Relaxed structures from a DFT study of Ni on Si's site at the Lomer edge dislocation in Si (Fd-3m)

They can include metastable forms and reference structures, such as a clean host or a free molecule. Learned potentials proposed many of the starting structures, and made any amorphous part.

The defect in the dipole's cell (NiSi559, charge -1, net moment 1 μB), relaxed in r2SCAN:
560
Lattice="19.118 -19.3038 -1.9265 19.1181 19.3038 1.9234 0 0 15.3992" pbc="T T T"
Si 29.316 -4.541 -0.231
Si 26.637 -0.566 -0.055
Si 31.992 -0.565 -0.053
Si 19.204 -17.248 -0.001
Si 21.219 -15.865 -0.001
Si 17.393 -15.842 0
Si 15.893 -11.685 -0.001
Si 19.629 -11.741 -0.001
Si 23.469 -11.733 -0.001
Si 12.126 -11.563 -0.001
Si 25.446 -10.369 -0.001
Si 10.195 -10.297 0
Si 14.049 -10.298 -0.001
Si 17.782 -10.322 -0.001
Si 21.55 -10.345 -0.002
Si 8.275 -6.476 0
Si 12.115 -6.475 0
Si 15.824 -6.313 0
Si 19.527 -6.195 -0.001
Si 23.395 -6.162 -0.004
Si 27.36 -6.011 -0.036
Si 31.268 -6.013 -0.034
Si 10.194 -5.24 0
Si 6.493 -5.025 0
Si 13.897 -5.025 -0.001
Si 17.574 -4.817 -0.002
Si 21.389 -4.805 -0.004
Si 25.28 -4.73 -0.024
Si 33.348 -4.731 -0.022
Si 9.004 -1.245 0
Si 11.385 -1.246 0
Si 5.416 -0.765 0.001
Si 14.973 -0.764 -0.001
Si 1.548 -0.707 0.001
Si 18.842 -0.707 -0.001
Si 22.712 -0.661 -0.005
Si 35.916 -0.66 -0.005
Si 29.314 -3.087 1.8
Si 18.85 -18.593 1.923
Si 17.582 -14.487 1.925
Si 21.397 -14.495 1.925
Si 19.532 -13.107 1.925
Si 23.397 -13.133 1.925
Si 15.824 -12.999 1.923
Si 10.195 -9.017 1.925
Si 14.049 -9.014 1.925
Si 17.782 -8.986 1.924
Si 21.552 -8.954 1.923
Si 25.453 -8.923 1.916
Si 29.313 -8.912 1.914
Si 8.264 -7.751 1.925
Si 12.126 -7.751 1.925
Si 15.892 -7.626 1.925
Si 19.625 -7.563 1.923
Si 23.468 -7.565 1.92
Si 27.379 -7.463 1.901
Si 10.195 -3.994 1.924
Si 6.584 -3.723 1.925
Si 13.805 -3.723 1.924
Si 17.388 -3.459 1.923
Si 21.215 -3.434 1.921
Si 25.166 -3.34 1.909
Si 33.462 -3.341 1.91
Si 8.506 -2.479 1.924
Si 11.883 -2.479 1.925
Si 4.989 -2.099 1.925
Si 15.4 -2.098 1.923
Si 19.196 -2.052 1.923
Si 23.056 -2.018 1.918
Si 35.57 -2.018 1.917
Si 27.054 -1.882 1.887
Si 31.573 -1.882 1.889
Si 7.941 1.897 1.925
Si 12.448 1.897 1.925
Si 3.942 2.023 1.926
Si 16.448 2.023 1.925
Si 20.305 2.056 1.924
Si 24.099 2.096 1.92
Si 34.529 2.098 1.92
Si 27.624 2.46 1.907
Si 31.003 2.46 1.908
Si 10.194 3.114 1.925
Si 6.047 3.345 1.925
Si 14.342 3.345 1.925
Si 18.289 3.439 1.925
Si 22.116 3.461 1.925
Si 25.705 3.712 1.92
Si 32.922 3.712 1.92
Si 29.314 3.976 1.916
Si 8.258 7.488 1.925
Si 12.132 7.487 1.925
Si 16.039 7.57 1.926
Si 19.88 7.563 1.925
Si 23.615 7.619 1.923
Si 27.382 7.741 1.923
Si 10.195 8.932 1.922
Si 14.062 8.935 1.926
Si 17.957 8.957 1.925
Si 21.727 8.982 1.924
Si 25.459 9.005 1.924
Si 23.684 12.991 1.924
Si 16.114 13.141 1.924
Si 19.98 13.108 1.925
Si 18.119 14.498 1.922
Si 21.933 14.486 1.924
Si 19.199 -17.25 3.849
Si 21.216 -15.866 3.849
Si 17.388 -15.845 3.849
Si 15.893 -11.686 3.849
Si 19.63 -11.74 3.849
Si 23.473 -11.726 3.847
Si 12.125 -11.567 3.849
Si 25.453 -10.356 3.845
Si 14.047 -10.3 3.849
Si 17.781 -10.323 3.849
Si 21.552 -10.343 3.848
Si 8.274 -6.475 3.85
Si 12.115 -6.475 3.849
Si 15.826 -6.312 3.849
Si 19.531 -6.194 3.848
Si 23.399 -6.162 3.845
Si 27.354 -6.024 3.832
Si 31.273 -6.024 3.833
Si 10.194 -5.24 3.849
Si 6.492 -5.025 3.85
Si 13.898 -5.025 3.849
Si 17.578 -4.817 3.848
Si 21.395 -4.805 3.846
Si 25.289 -4.731 3.84
Si 33.338 -4.732 3.841
Si 29.314 -4.56 3.792
Si 9.004 -1.245 3.849
Si 11.386 -1.245 3.85
Si 14.976 -0.765 3.849
Si 1.542 -0.709 3.85
Si 18.849 -0.709 3.848
Si 22.724 -0.669 3.846
Si 35.903 -0.668 3.845
Si 26.67 -0.552 3.834
Si 31.958 -0.551 3.836
Si 7.547 0.545 3.85
Si 12.841 0.546 3.849
Si 16.784 0.669 3.849
Si 20.658 0.711 3.848
Si 24.533 0.763 3.844
Si 34.095 0.764 3.844
Si 28.122 1.241 3.843
Si 30.505 1.241 3.843
Si 6.172 4.744 3.85
Si 21.928 4.815 3.85
Si 25.611 5.015 3.845
Si 33.016 5.015 3.845
Si 29.314 5.224 3.842
Si 8.233 6.041 3.85
Si 23.684 6.305 3.847
Si 27.395 6.463 3.846
Si 31.232 6.463 3.846
Si 17.956 10.349 3.85
Si 21.726 10.317 3.849
Si 25.459 10.289 3.849
Si 14.056 10.38 3.844
Si 16.041 11.738 3.847
Si 19.882 11.74 3.849
Si 23.616 11.678 3.849
Si 12.13 11.839 3.83
Si 22.12 15.843 3.849
Si 18.293 15.87 3.847
Si 20.311 17.251 3.848
Si 5.412 -0.765 3.85
Si 3.606 0.669 3.85
Si 10.195 4.577 3.85
Si 14.218 4.743 3.85
Si 18.111 4.809 3.851
Si 12.156 6.041 3.85
Si 16.11 6.17 3.852
Si 19.977 6.196 3.85
Si 18.849 -18.594 5.774
Si 17.581 -14.488 5.773
Si 21.398 -14.493 5.772
Si 19.532 -13.108 5.772
Si 23.399 -13.13 5.772
Si 15.824 -12.999 5.774
Si 10.195 -9.017 5.774
Si 14.05 -9.014 5.773
Si 17.783 -8.986 5.773
Si 21.554 -8.952 5.773
Si 25.455 -8.921 5.772
Si 29.313 -8.914 5.772
Si 8.264 -7.751 5.774
Si 12.126 -7.75 5.774
Si 15.893 -7.626 5.773
Si 19.627 -7.562 5.773
Si 23.471 -7.562 5.772
Si 27.382 -7.464 5.772
Si 10.194 -3.994 5.774
Si 6.584 -3.723 5.774
Si 13.806 -3.723 5.774
Si 17.389 -3.46 5.773
Si 21.217 -3.435 5.773
Si 25.166 -3.341 5.772
Si 33.461 -3.342 5.773
Si 29.314 -3.103 5.773
Si 8.506 -2.479 5.774
Si 11.883 -2.479 5.774
Si 4.987 -2.1 5.775
Si 15.402 -2.099 5.773
Si 19.198 -2.053 5.773
Si 23.058 -2.019 5.773
Si 35.568 -2.019 5.772
Si 27.059 -1.89 5.772
Si 31.568 -1.89 5.774
Si 7.941 1.897 5.775
Si 12.449 1.897 5.775
Si 3.94 2.023 5.775
Si 16.45 2.023 5.774
Si 20.309 2.053 5.774
Si 24.108 2.093 5.773
Si 34.52 2.094 5.772
Si 27.625 2.47 5.772
Si 31.002 2.469 5.773
Si 10.194 3.115 5.775
Si 6.046 3.346 5.775
Si 14.343 3.345 5.775
Si 18.291 3.438 5.775
Si 22.121 3.457 5.774
Si 25.704 3.717 5.773
Si 32.922 3.717 5.772
Si 29.314 3.985 5.773
Si 8.26 7.494 5.773
Si 12.13 7.494 5.773
Si 16.034 7.577 5.774
Si 19.879 7.564 5.774
Si 23.615 7.617 5.773
Si 27.384 7.737 5.773
Si 10.195 8.941 5.771
Si 14.056 8.947 5.773
Si 17.956 8.959 5.775
Si 21.727 8.981 5.774
Si 25.461 9.003 5.773
Si 29.313 9.005 5.773
Si 23.682 12.992 5.773
Si 16.11 13.141 5.772
Si 19.976 13.109 5.774
Si 18.113 14.499 5.772
Si 21.93 14.486 5.773
Si 19.203 -17.248 7.697
Si 21.219 -15.865 7.696
Si 17.392 -15.843 7.697
Si 15.893 -11.685 7.699
Si 19.63 -11.74 7.697
Si 23.473 -11.727 7.697
Si 12.127 -11.563 7.699
Si 25.452 -10.357 7.699
Si 10.195 -10.297 7.699
Si 14.049 -10.298 7.698
Si 17.782 -10.322 7.698
Si 21.552 -10.344 7.697
Si 8.274 -6.475 7.699
Si 12.115 -6.475 7.698
Si 15.826 -6.312 7.698
Si 19.531 -6.194 7.698
Si 23.399 -6.162 7.7
Si 27.354 -6.024 7.711
Si 31.273 -6.024 7.713
Si 10.194 -5.24 7.699
Si 6.492 -5.025 7.699
Si 13.898 -5.025 7.699
Si 17.578 -4.817 7.698
Si 21.395 -4.805 7.699
Si 25.289 -4.731 7.704
Si 33.338 -4.732 7.705
Si 9.004 -1.245 7.699
Si 11.386 -1.246 7.699
Si 5.412 -0.766 7.7
Si 14.976 -0.765 7.698
Si 1.541 -0.709 7.7
Si 18.849 -0.709 7.699
Si 22.724 -0.669 7.7
Si 35.903 -0.668 7.699
Si 26.669 -0.552 7.71
Si 31.958 -0.551 7.711
Si 7.547 0.545 7.699
Si 12.841 0.545 7.699
Si 3.606 0.668 7.7
Si 16.784 0.669 7.699
Si 20.659 0.71 7.699
Si 24.533 0.763 7.702
Si 34.094 0.764 7.701
Si 28.122 1.241 7.701
Si 30.505 1.241 7.702
Si 10.195 4.579 7.699
Si 6.173 4.746 7.699
Si 14.216 4.745 7.699
Si 18.109 4.81 7.698
Si 21.927 4.815 7.697
Si 25.611 5.015 7.7
Si 33.016 5.015 7.7
Si 29.314 5.223 7.703
Si 8.234 6.045 7.699
Si 12.155 6.045 7.699
Si 16.108 6.173 7.699
Si 19.976 6.196 7.698
Si 23.684 6.305 7.698
Si 27.395 6.463 7.699
Si 31.232 6.463 7.699
Si 21.724 10.318 7.698
Si 25.458 10.289 7.697
Si 14.054 10.383 7.699
Si 17.954 10.35 7.699
Si 16.038 11.741 7.699
Si 19.88 11.741 7.699
Si 23.615 11.678 7.698
Si 12.126 11.84 7.7
Si 22.118 15.843 7.699
Si 18.291 15.868 7.699
Si 20.309 17.251 7.698
Si 29.313 -4.561 7.753
Si 18.857 -18.591 9.622
Si 17.583 -14.486 9.622
Si 21.398 -14.495 9.621
Si 19.533 -13.107 9.622
Si 23.397 -13.133 9.62
Si 15.825 -12.998 9.624
Si 10.195 -9.017 9.624
Si 14.05 -9.014 9.623
Si 17.783 -8.986 9.623
Si 21.552 -8.954 9.622
Si 25.453 -8.924 9.628
Si 29.313 -8.912 9.631
Si 8.264 -7.751 9.624
Si 12.126 -7.75 9.623
Si 15.892 -7.626 9.623
Si 19.625 -7.563 9.623
Si 23.467 -7.565 9.625
Si 27.378 -7.465 9.642
Si 10.194 -3.994 9.624
Si 6.585 -3.724 9.624
Si 13.805 -3.724 9.623
Si 17.388 -3.46 9.623
Si 21.215 -3.434 9.625
Si 25.166 -3.34 9.634
Si 33.462 -3.341 9.636
Si 8.506 -2.479 9.623
Si 11.883 -2.48 9.624
Si 4.989 -2.099 9.625
Si 15.4 -2.098 9.623
Si 19.196 -2.053 9.624
Si 23.056 -2.018 9.628
Si 35.57 -2.018 9.627
Si 7.941 1.897 9.623
Si 12.448 1.897 9.623
Si 3.942 2.023 9.624
Si 16.448 2.023 9.623
Si 20.305 2.056 9.622
Si 24.099 2.097 9.626
Si 34.528 2.097 9.626
Si 27.624 2.46 9.636
Si 31.003 2.459 9.637
Si 10.194 3.115 9.623
Si 6.047 3.346 9.623
Si 14.342 3.345 9.623
Si 18.289 3.439 9.622
Si 22.116 3.461 9.622
Si 25.704 3.712 9.625
Si 32.922 3.712 9.625
Si 29.314 3.975 9.63
Si 8.26 7.494 9.625
Si 12.13 7.493 9.625
Si 16.034 7.576 9.624
Si 19.879 7.563 9.623
Si 23.614 7.619 9.623
Si 27.382 7.741 9.623
Si 10.195 8.941 9.627
Si 14.055 8.947 9.626
Si 17.956 8.958 9.623
Si 21.726 8.982 9.623
Si 25.459 9.005 9.622
Si 23.682 12.991 9.622
Si 16.11 13.141 9.627
Si 19.976 13.109 9.624
Si 18.113 14.499 9.625
Si 21.93 14.486 9.624
Si 29.314 -3.087 9.745
Si 27.054 -1.882 9.657
Si 31.573 -1.883 9.658
Si 19.205 -17.247 11.548
Si 21.22 -15.865 11.547
Si 17.394 -15.84 11.548
Si 15.893 -11.685 11.548
Si 19.629 -11.741 11.547
Si 23.469 -11.733 11.546
Si 12.127 -11.563 11.549
Si 25.446 -10.369 11.546
Si 10.195 -10.297 11.549
Si 14.049 -10.298 11.548
Si 17.782 -10.322 11.548
Si 21.55 -10.345 11.547
Si 8.275 -6.476 11.549
Si 12.115 -6.475 11.548
Si 15.824 -6.313 11.548
Si 19.527 -6.195 11.547
Si 23.395 -6.162 11.548
Si 10.194 -5.24 11.549
Si 6.493 -5.025 11.549
Si 13.897 -5.025 11.548
Si 17.574 -4.817 11.548
Si 21.389 -4.805 11.55
Si 9.004 -1.245 11.548
Si 11.385 -1.246 11.549
Si 5.416 -0.765 11.549
Si 14.973 -0.764 11.547
Si 1.548 -0.707 11.549
Si 18.842 -0.707 11.548
Si 22.711 -0.661 11.55
Si 35.915 -0.661 11.549
Si 7.549 0.546 11.548
Si 12.839 0.546 11.548
Si 3.61 0.67 11.549
Si 16.779 0.67 11.548
Si 20.651 0.713 11.547
Si 24.525 0.767 11.55
Si 34.102 0.767 11.55
Si 10.195 4.577 11.548
Si 6.173 4.744 11.548
Si 14.217 4.743 11.548
Si 18.11 4.809 11.547
Si 21.926 4.816 11.547
Si 25.61 5.016 11.549
Si 33.016 5.016 11.549
Si 29.314 5.231 11.548
Si 8.233 6.041 11.548
Si 12.156 6.041 11.548
Si 16.11 6.17 11.547
Si 19.976 6.196 11.547
Si 23.683 6.305 11.548
Si 27.393 6.466 11.547
Si 31.234 6.466 11.547
Si 17.956 10.348 11.549
Si 21.725 10.318 11.547
Si 25.458 10.289 11.547
Si 19.882 11.74 11.549
Si 23.616 11.678 11.547
Si 22.12 15.843 11.548
Si 20.311 17.251 11.549
Si 27.359 -6.012 11.579
Si 31.267 -6.012 11.581
Si 25.28 -4.73 11.567
Si 33.346 -4.731 11.568
Si 26.636 -0.565 11.598
Si 31.989 -0.566 11.601
Si 28.117 1.213 11.557
Si 30.509 1.212 11.557
Si 14.055 10.38 11.555
Si 16.041 11.738 11.552
Si 12.129 11.839 11.57
Si 18.293 15.87 11.551
Si 29.312 -4.541 11.777
Si 18.857 -18.591 13.474
Si 17.583 -14.486 13.474
Si 21.398 -14.495 13.473
Si 19.533 -13.107 13.473
Si 23.397 -13.134 13.472
Si 15.825 -12.998 13.473
Si 10.195 -9.016 13.474
Si 14.049 -9.013 13.473
Si 17.782 -8.986 13.473
Si 21.55 -8.955 13.472
Si 25.442 -8.94 13.472
Si 29.313 -8.921 13.472
Si 8.264 -7.75 13.474
Si 12.126 -7.75 13.474
Si 15.892 -7.625 13.473
Si 19.624 -7.563 13.473
Si 23.466 -7.567 13.472
Si 27.36 -7.494 13.472
Si 10.195 -3.995 13.474
Si 6.588 -3.724 13.474
Si 13.801 -3.724 13.473
Si 17.376 -3.46 13.473
Si 21.189 -3.433 13.472
Si 25.117 -3.304 13.471
Si 33.511 -3.306 13.473
Ni 29.314 -2.964 13.472
Si 8.508 -2.479 13.473
Si 11.881 -2.479 13.474
Si 4.996 -2.099 13.474
Si 15.393 -2.098 13.473
Si 19.18 -2.053 13.473
Si 23.02 -2.021 13.472
Si 27.075 -1.986 13.47
Si 31.553 -1.987 13.476
Si 35.606 -2.021 13.472
Si 7.942 1.897 13.474
Si 12.447 1.897 13.473
Si 3.943 2.023 13.474
Si 16.447 2.023 13.473
Si 20.304 2.057 13.473
Si 24.095 2.099 13.472
Si 34.532 2.1 13.472
Si 27.629 2.467 13.472
Si 30.998 2.466 13.472
Si 10.194 3.114 13.473
Si 6.047 3.345 13.473
Si 14.342 3.345 13.473
Si 18.288 3.439 13.473
Si 22.114 3.462 13.473
Si 25.705 3.711 13.472
Si 32.922 3.711 13.472
Si 29.314 3.985 13.472
Si 8.258 7.488 13.473
Si 12.131 7.487 13.474
Si 16.039 7.57 13.473
Si 19.88 7.562 13.473
Si 23.615 7.619 13.473
Si 27.382 7.741 13.472
Si 10.195 8.932 13.476
Si 14.062 8.935 13.473
Si 17.957 8.957 13.474
Si 21.726 8.982 13.473
Si 25.459 9.005 13.473
Si 23.684 12.991 13.472
Si 16.114 13.141 13.475
Si 19.98 13.108 13.473
Si 18.119 14.498 13.476
Si 21.933 14.486 13.474
Si 7.549 0.546 15.399
Si 12.84 0.546 15.399
Si 3.61 0.67 15.4
Si 16.78 0.67 15.398
Si 20.651 0.713 15.398
Si 24.525 0.767 15.395
Si 34.103 0.769 15.395
Si 28.118 1.212 15.386
Si 30.509 1.212 15.387
Si 10.195 4.575 15.399
Si 6.172 4.743 15.399
Si 14.217 4.742 15.399
Si 18.111 4.809 15.399
Si 21.926 4.816 15.399
Si 25.61 5.016 15.396
Si 33.016 5.016 15.395
Si 29.314 5.231 15.396
Si 8.233 6.039 15.399
Si 12.156 6.039 15.399
Si 16.11 6.169 15.399
Si 19.976 6.196 15.399
Si 23.683 6.305 15.397
Si 27.393 6.465 15.398
Si 31.234 6.466 15.397
Si 17.958 10.348 15.399
Si 21.726 10.318 15.398
Si 25.459 10.29 15.398
Si 14.067 10.363 15.399
Si 16.043 11.735 15.399
Si 19.883 11.741 15.399
Si 23.616 11.678 15.398
Si 12.148 11.81 15.399
Si 22.131 15.843 15.398
Si 18.319 15.871 15.399
Si 20.328 17.251 15.398
